Relaxed structures: amorphous In56Mg21Ga16W7 oxide

A learned potential made each cell by melting and quenching, and DFT then relaxed it at 0 K.

A cell of the glass, with its volume free (Ga6In22Mg8O59W3), relaxed in r2SCAN+rVV10:
98
Lattice="10.8498 0 0 0 10.8498 0 0 0 10.8498" pbc="T T T"
O 8.491 3.339 0.137
W 0.942 5.332 0.112
O 0.974 10.788 0.198
O 4.515 7.38 0.341
O 2.772 4.932 0.519
O 7.105 6.39 0.482
O 1.577 7.233 0.549
O 5.556 3.21 0.678
In 8.886 10.294 0.676
Ga 5.809 1.405 0.957
In 9.105 6.814 1.348
O 7.315 0.503 1.391
In 1.946 1.398 1.406
In 6.143 8.026 1.615
In 1.111 9.197 1.56
In 6.552 4.705 1.754
O 0.406 4.966 1.84
In 3.397 6.44 1.826
In 9.57 3.509 1.888
O 8.15 8.574 1.962
O 4.785 0.762 2.351
O 10.173 10.481 2.385
O 3.048 2.896 2.494
O 8.457 5.161 2.506
O 0.322 2.346 2.567
O 5.374 6.289 2.699
O 10.727 7.616 2.67
O 2.863 8.228 2.774
O 2.153 10.7 2.772
O 8.537 2.311 3.239
Mg 3.918 9.879 3.164
Mg 6.903 0.247 3.292
O 5.854 9.296 3.346
Ga 4.508 2.24 3.525
O 5.682 3.742 3.52
Ga 9.889 1.079 3.635
In 1.592 3.653 3.738
O 2.578 5.552 3.685
In 9.462 8.927 3.743
In 1.516 7.324 4.081
O 8.52 10.655 4.425
O 6.076 1.452 4.582
In 5.015 5.451 4.599
Mg 1.832 0.086 4.695
Mg 7.421 2.973 4.761
O 0.569 9.111 4.81
O 0.287 1.175 5.024
O 3.269 1.762 4.966
O 8.158 7.761 4.978
Ga 6.498 8.597 4.975
O 3.494 9.894 5.271
O 5.256 7.341 5.514
O 7.008 4.753 5.695
O 1.033 3.765 5.861
In 4.87 0.544 5.981
O 8.84 2.186 6.041
O 2.024 7.175 6.21
O 3.915 4.831 6.252
O 6.452 9.937 6.256
In 8.294 0.176 6.526
Ga 10.657 2.305 6.453
Mg 3.259 2.968 6.504
In 8.268 6.283 6.468
In 3.794 8.308 6.576
In 0.265 8.512 6.743
O 5.031 2.404 7.119
In 1.898 5.308 7.23
O 10.105 6.746 7.284
O 9.77 9.919 7.438
In 5.8 4.465 7.467
O 0.718 1.336 7.908
O 6.912 6.297 7.975
O 4.441 10.686 7.983
O 2.559 3.563 8.235
O 9.752 3.297 8.312
O 7.733 0.966 8.43
Mg 5.918 1.562 8.545
O 4.231 8.147 8.586
O 1.183 8.73 8.615
O 6.916 3.265 8.925
O 4.706 5.151 9.116
O 1.459 6.072 9.139
Ga 1.455 2.435 9.163
Mg 10.496 7.377 9.214
In 0.031 10.458 9.194
W 8.569 2.501 9.347
In 5.882 6.792 9.648
W 4.727 9.863 9.597
Mg 2.584 7.769 9.757
O 5.287 0.734 10.174
O 9.526 1.07 10.162
In 3.942 3.656 10.224
O 6.263 9.07 10.202
O 0.63 3.641 10.345
O 2.776 1.962 10.396
O 9.842 8.855 10.42
O 10.073 6.026 10.559
O 3.325 9.663 10.623

A cell of the glass, with its volume free (Ga6In22Mg8O59W3), relaxed in r2SCAN+rVV10:
98
Lattice="10.6591 0 0 0 10.6591 0 0 0 10.6591" pbc="T T T"
O 6.344 2.595 0.041
In 8.94 1.543 0.141
Mg 7.09 6.228 0.2
Mg 0.909 6.01 0.448
In 3.619 0.998 0.586
O 9.911 3.432 0.583
O 4.328 7.369 0.696
In 6.001 9.059 0.803
In 9.424 9.002 0.873
O 2.583 9.847 0.92
O 2.361 4.583 0.981
O 1.813 1.83 1.495
O 7.817 7.758 1.535
O 9.878 0.368 1.575
O 7.52 4.725 1.615
O 5.007 4.837 1.685
O 2.082 7.1 1.748
W 6.266 3.249 1.776
O 4.638 2.22 1.905
O 7.859 2.126 2.02
O 10.328 5.951 2.115
W 3.771 6.231 2.079
Ga 9.437 4.287 2.214
In 1.239 10.59 2.316
O 10.653 8.793 2.596
O 5.437 9.829 2.623
In 2.069 3.404 2.827
Ga 0.855 7.175 3.245
In 8.5 6.853 3.328
O 4.505 7.23 3.32
O 10.594 3.204 3.366
O 2.737 5.311 3.448
In 9.214 1.374 3.496
O 3.06 0.229 3.64
O 6.115 2.943 3.602
Mg 3.72 9.068 3.604
Mg 4.671 1.492 3.804
O 8.681 4.865 4.045
O 0.368 0.553 4.152
In 6.535 9.586 4.344
O 1.963 8.292 4.364
O 3.192 2.759 4.539
O 10.092 7.244 4.636
O 7.027 7.602 4.557
O 8.489 10.348 4.724
O 5.369 5.289 4.892
In 10.41 9.275 4.892
In 7.015 4.077 5.029
O 5.811 0.688 5.277
In 2.102 1.069 5.31
O 8.552 2.467 5.322
O 4.643 8.873 5.443
In 10.202 3.909 5.452
In 3.451 4.703 5.462
Ga 5.468 7.054 5.564
O 1.371 4.784 5.697
In 7.591 0.987 6.43
In 2.581 8.289 6.412
O 1.078 10.01 6.427
O 3.795 6.554 6.562
O 0.697 2 6.713
Mg 4.817 10.254 6.947
O 7.165 4.588 6.959
O 3.246 0.84 7.079
O 6.44 7.358 7.19
O 9.874 4.809 7.369
In 8.271 6.272 7.445
O 0.993 7.323 7.354
O 9.349 0.261 7.592
O 3.286 4.089 7.659
In 1.416 5.341 7.702
O 6.602 10.438 7.764
W 0.378 0.611 7.893
O 9.012 8.145 7.887
Ga 3.764 2.326 7.979
O 5.607 2.222 8.059
O 3.728 8.855 8.219
In 4.851 7.047 8.54
Ga 0.002 8.186 8.591
Mg 7.45 8.975 8.619
In 6.71 3.819 8.805
O 8.459 2.584 8.996
O 0.97 9.78 8.956
Ga 9.593 4.119 9.246
Mg 6.353 0.893 9.392
O 0.318 1.607 9.417
O 2.735 6.457 9.38
O 0.72 4.61 9.544
O 8.238 5.402 9.474
O 5.453 5.27 9.613
O 3.115 2.457 9.76
O 6.452 7.837 9.842
In 3.558 4.551 9.927
In 2.627 8.513 10.061
O 7.983 10.245 10.338
O 5.038 10.527 10.324
O 0.096 7.738 10.384
Mg 1.2 2.939 10.624

A cell of the glass, with its volume free (Ga7In23Mg9O60W2), relaxed in r2SCAN+rVV10:
101
Lattice="10.8285 0 0 0 10.8285 0 0 0 10.8285" pbc="T T T"
O 0.766 1.357 0.016
W 3.125 3.671 0.085
O 4.434 4.973 0.071
O 9.248 2.582 0.219
In 8.675 6.373 0.535
O 8.892 0.126 0.904
O 6.562 1.882 0.899
O 6.816 7.05 0.91
O 4.21 7.882 0.862
O 3.445 2.179 1.017
In 10.23 9.259 0.997
O 1.964 4.492 1.174
W 10.38 1.49 1.351
Ga 7.626 3.428 1.495
O 3.842 10.601 1.502
Mg 10.798 4.662 1.649
Mg 5.302 6.033 1.72
In 2.266 6.76 1.734
O 6.423 9.609 1.683
O 1.479 8.741 1.771
O 9.51 7.694 2.122
Ga 4.727 9.081 2.192
O 0.237 2.839 2.341
O 0.072 0.047 2.353
O 8.909 4.792 2.362
In 7.234 0.533 2.55
O 6.224 4.343 2.55
O 8.644 2.078 2.725
Mg 7.635 8.323 2.685
O 3.671 5.878 2.913
In 3.53 1.219 3.043
O 0.717 5.943 2.977
O 6.049 7.267 3.324
Ga 1.795 9.465 3.472
O 3.629 8.829 3.654
O 3.563 3.096 3.832
In 7.432 5.65 3.771
O 5.631 1.196 3.942
Ga 10.356 7.118 3.943
O 7.933 9.899 3.866
In 2.233 4.682 4.038
O 2.128 0.267 4.244
In 9.594 3.238 4.176
In 5.493 3.526 4.448
O 8.502 7.268 4.426
O 0.706 8.454 4.555
In 4.451 7.175 4.66
O 0.681 3.576 4.814
O 7.727 3.954 4.898
O 2.73 6.206 5.441
O 5.257 5.364 5.534
In 7.497 8.83 5.563
O 10.567 6.18 5.659
Ga 5.903 0.875 5.787
Mg 1.823 10.669 6.134
O 9.513 2.476 6.239
O 5.591 8.163 6.248
O 5.809 2.631 6.432
In 1.372 7.458 6.472
O 7.315 10.773 6.488
O 4.358 0.338 6.663
O 2.912 3.697 6.66
In 9.243 0.585 6.845
In 0.783 3.288 6.829
Mg 7.721 3.48 6.813
Ga 3.793 5.3 6.866
O 2.604 9.05 6.86
O 0.024 10.104 7.003
Ga 9.424 6.208 7.116
O 8.299 7.925 7.289
O 1.707 1.44 7.422
In 3.828 2.13 7.609
Mg 6.453 6.762 7.57
O 7.911 5.304 7.66
In 4.422 9.389 7.776
O 2.657 6.304 8.023
O 10.527 4.461 8.104
O 10.758 7.191 8.115
O 5.125 5.367 8.268
In 9.722 8.938 8.582
O 7.699 2.712 8.673
O 9.407 0.271 8.907
In 1 0.323 9.009
O 5.337 7.941 8.984
In 0.991 5.749 9.257
In 6.133 3.96 9.369
O 3.205 10.563 9.426
O 4.53 2.561 9.529
O 2.099 3.688 9.454
Mg 9.17 3.94 9.537
Mg 4 6.561 9.552
O 6.138 10.639 9.734
O 0.572 9.4 10.049
In 7.802 1.073 10.059
O 8.72 8.348 10.327
O 2.187 6.963 10.495
In 6.563 8.742 10.507
Mg 4.698 0.854 10.731
O 7.559 4.558 10.736
O 10.312 5.318 10.688
In 2.612 9.151 10.824

A cell of the glass, with its volume free (Ga6In22Mg8O59W3), relaxed in r2SCAN+rVV10:
98
Lattice="10.8327 0 0 0 10.8327 0 0 0 10.8327" pbc="T T T"
Mg 8.648 9.725 0.012
In 10.164 1.748 0.142
In 6.508 6.861 0.222
O 4.611 10.308 0.236
O 8.39 2.827 0.542
Ga 3.379 0.648 0.83
O 4.834 5.347 0.797
O 6.897 0.736 0.939
In 0.662 9.136 0.973
O 4.949 7.976 1.06
O 10.036 10.782 1.215
Ga 6.04 9.706 1.259
O 0.685 2.509 1.515
O 7.851 6.013 1.467
Ga 4.384 3.745 1.726
O 7.756 9.061 1.809
O 3.955 1.943 2.036
Mg 7.785 4.134 1.954
O 1.794 7.513 2.008
O 2.24 10.528 1.996
O 2.807 4.655 2.19
In 3.714 6.572 2.188
In 0.787 4.321 2.579
O 5.998 3.643 2.673
O 10.312 8.529 2.71
In 6.062 1.629 2.866
O 10.41 6.012 2.904
In 8.525 7.332 2.877
O 5.519 10.428 3.014
In 9.084 10.336 3.07
In 1.384 1.234 3.168
O 8.719 3.774 3.631
W 0.82 7.352 3.734
In 3.696 9.612 3.74
O 4.499 7.613 3.758
O 7.886 1.088 3.896
O 0.709 2.973 4.206
O 10.63 0.327 4.333
O 1.688 5.894 4.303
O 1.854 8.807 4.291
O 8.093 9.197 4.604
O 2.749 0.524 4.667
O 7.763 6.612 4.73
In 9.62 2.239 4.768
O 3.146 3.527 5.022
Ga 8.524 4.959 5.017
In 6.645 10.626 5.144
Mg 5.787 7.824 5.221
O 10.625 7.809 5.217
O 5.502 1.727 5.359
Ga 3.645 1.87 5.49
O 4.851 9.644 5.615
Mg 0.638 9.782 5.627
Mg 1.255 4.321 5.657
O 10.11 4.606 5.911
In 4.165 4.825 6.124
In 8.911 8.162 6.331
O 7.391 4.36 6.45
O 4.976 6.6 6.515
O 9.363 2.091 6.841
O 2.365 5.602 6.844
O 6.922 8.337 6.964
Mg 3.549 10.264 6.977
O 7.293 0.352 7.079
In 6.51 2.488 7.116
O 1.893 9.337 7.061
O 3.114 1.328 7.304
O 10.016 9.849 7.262
In 2.872 7.524 7.445
O 1.275 3.313 7.46
In 6.823 6.224 7.484
O 4.872 3.684 7.729
O 8.862 6.528 7.725
Ga 9.079 0.539 7.796
In 9.36 4.071 7.799
O 4.321 9.066 8.324
O 0.827 7.225 8.435
In 6.298 9.715 8.432
W 2.103 2.169 8.663
Mg 0.585 9.145 8.685
O 7.691 2.972 8.83
In 1.473 5.309 8.772
O 6.013 0.893 9.176
O 0.503 1.441 9.157
Mg 9.94 6.805 9.334
O 10.374 4.813 9.45
O 6.399 5.724 9.38
O 3.377 6.546 9.363
O 8.713 0.601 9.647
O 2.621 3.76 9.603
In 4.579 4.725 9.587
O 2.968 1.345 10.034
O 6.938 8.859 10.204
O 1.863 9.463 10.177
W 6.97 1.96 10.299
O 10.06 8.521 10.271
In 3.682 8.561 10.261
O 5.593 3.031 10.738

A cell of the glass, with its volume free (Ga6In22Mg9O60W3), relaxed in r2SCAN+rVV10:
100
Lattice="10.844 0 0 0 10.844 0 0 0 10.844" pbc="T T T"
Mg 5.588 0.892 0.05
O 8.751 3.015 0.037
O 5.928 5.185 0.109
O 8.684 5.874 0.127
O 0.601 5.975 0.226
In 4.324 3.854 0.251
In 0.82 1.2 0.393
Mg 8.199 10.619 0.392
In 3.679 9.46 1.001
O 2.697 2.742 1.17
O 3.39 5.492 1.162
O 7.222 1.488 1.338
In 1.531 4.482 1.397
O 5.232 7.887 1.424
Mg 7.189 5.445 1.525
In 10.025 6.646 1.622
Ga 6.963 8.394 1.597
O 2.006 10.751 1.612
O 4.828 0.314 1.821
W 8.673 2.573 1.815
O 10.491 2.205 1.941
O 10.531 8.476 2.28
O 7.657 9.937 2.292
O 8.003 7.107 2.438
O 8.235 4.126 2.499
O 2.771 8.287 2.541
Mg 4.073 6.741 2.575
In 3.25 1.479 2.684
O 0.185 5.183 2.801
Mg 6.464 0.496 2.907
Ga 1.263 9.343 2.888
O 6 5.636 3.263
O 4.717 3.175 3.359
O 8.511 1.544 3.531
O 0.079 10.726 3.502
In 9.276 9.579 3.564
Mg 10.793 1.734 3.998
O 1.608 3.016 4.05
O 3.677 5.685 4.217
O 3.253 0.635 4.505
Ga 0.391 4.506 4.514
W 5.107 4.481 4.501
In 7.451 6.939 4.487
O 1.206 8.661 4.734
O 6.289 0.532 4.824
O 4.682 8.336 4.984
Ga 7.524 1.899 5.114
O 6.768 3.597 5.096
O 8.187 8.819 5.118
O 9.982 3.271 5.153
In 2.758 7.376 5.215
O 9.119 5.948 5.299
O 1.152 5.799 5.631
In 4.606 10.394 5.673
O 0.754 0.904 5.846
In 2.552 2.163 5.778
O 6.238 5.967 5.919
O 4.093 3.899 6.045
Ga 1.124 9.956 6.052
O 8.351 1.225 6.603
Mg 7.729 10.134 6.559
In 7.981 4.741 6.677
In 10.429 6.902 6.68
O 2.824 9.71 6.786
In 10.308 2.199 6.93
In 5.257 7.558 6.946
O 10.749 8.969 7.124
O 3.932 1.309 7.243
O 3.358 6.782 7.158
O 5.907 9.632 7.192
O 1.43 3.25 7.306
Mg 2.27 5.171 7.285
O 6.681 3.68 7.888
In 4.767 3.073 7.967
O 8.876 6.174 8.011
O 9.289 3.518 8.18
O 10.489 0.663 8.333
O 0.735 5.98 8.325
O 8.53 9.443 8.344
In 3.118 10.595 8.632
O 6.058 7.488 8.905
W 10.271 9.839 8.963
In 7.702 2.374 9.102
Ga 1.878 3.001 9.092
O 3.302 4.235 9.058
Mg 6.338 9.63 9.122
O 1.291 9.544 9.256
In 8.135 7.347 9.503
In 10.098 4.885 9.606
O 7.18 0.515 9.716
O 2.194 1.298 9.651
In 1.344 7.405 9.712
O 10.138 8.119 9.872
O 5.33 2.504 9.958
O 4.617 10.237 10.024
O 3.179 7.979 10.317
O 0.611 3.365 10.386
In 4.773 6.763 10.404
O 7.406 8.87 10.741
O 10.05 10.729 10.706

A cell of the glass, with its volume free (Ga7In23Mg8O62W3), relaxed in r2SCAN+rVV10:
103
Lattice="10.9524 0 0 0 10.9524 0 0 0 10.9524" pbc="T T T"
Ga 1.016 0.977 0.046
O 0.982 4.89 0.167
O 10.582 2.38 0.397
O 7.487 8.681 0.392
O 2.656 7.072 0.579
O 5.156 2.64 0.741
O 10.814 8.273 0.734
In 8.584 1.782 0.945
O 2.303 2.434 0.882
Mg 1.787 8.975 0.938
O 9.585 5.681 1.014
In 2.738 4.784 1.237
O 9.172 10.674 1.624
O 1.158 10.878 1.592
Mg 10.627 4.026 1.684
Mg 4.219 7.573 1.751
O 4.184 0.456 2.083
O 6.889 0.951 2.167
In 9.797 7.333 2.337
In 7.377 9.752 2.323
W 5.266 1.844 2.356
O 4.136 5.725 2.451
O 9.029 3.29 2.622
O 2.722 8.623 2.697
Ga 10.654 10.735 2.723
In 1.944 1.838 2.806
O 1.316 4.062 2.822
O 7.886 7.664 2.821
O 5.514 8.836 2.782
O 3.835 2.833 3.328
O 6.243 3.371 3.306
O 10.931 1.453 3.443
O 10.635 9.107 3.582
O 10.866 6.323 3.845
In 4.088 9.931 3.881
Ga 7.923 3.378 4.052
In 4.858 4.756 4.053
In 1.506 7.8 4.162
O 2.54 0.433 4.323
O 8.171 10.087 4.34
O 5.306 0.902 4.403
Ga 0.99 4.669 4.514
In 6.73 7.92 4.519
O 8.237 1.965 5.252
In 10.427 2.116 5.327
Mg 9.326 5.91 5.27
O 5.403 6.468 5.255
In 3.724 1.918 5.42
O 10.375 4.201 5.435
O 3.003 8.767 5.418
Ga 9.636 9.327 5.353
O 1.88 3.125 5.484
O 1.966 5.989 5.507
In 6.867 0.13 5.571
O 7.707 4.619 5.576
O 8.521 7.678 5.584
O 5.654 9.323 5.636
O 10.681 0.157 5.902
O 0.409 8.536 5.913
O 4.62 3.833 5.992
In 1.707 10.351 5.96
Mg 4.42 8.102 6.629
In 2.874 4.543 6.876
O 3.227 0.693 7.035
In 6.043 5.41 6.983
O 9.945 6.332 7.149
In 7.766 2.824 7.194
In 0.953 7.009 7.173
O 9.027 9.605 7.241
O 6.738 1.054 7.383
Mg 10.298 4.436 7.466
O 9.854 2.401 7.603
Ga 8.707 7.747 7.565
O 4.026 6.267 7.674
In 10.237 0.24 8.008
O 1.232 4.619 8.048
O 7.009 6.995 8.04
O 1.304 10.287 8.02
O 6.493 3.943 8.346
O 3.837 9.211 8.257
W 2.987 10.685 8.758
O 6.488 9.229 8.918
O 1.428 7.33 9.082
In 6.357 0.303 9.237
O 4.408 0.889 9.448
O 1.847 1.741 9.404
O 9.828 4.768 9.376
O 9.027 7.808 9.492
In 0.59 3.429 9.712
In 3.348 6.558 9.656
W 6.781 7.737 9.929
O 10.703 10.941 9.971
O 8.062 0.421 10.265
Mg 5.919 4.127 10.306
O 3.896 4.498 10.258
Mg 3.564 2.427 10.378
In 10.895 6.59 10.357
O 2.473 10.201 10.428
O 6.993 5.89 10.452
O 5.096 7.608 10.579
Ga 8.516 4.856 10.685
In 9.348 9.611 10.674
O 7.625 3.304 10.893
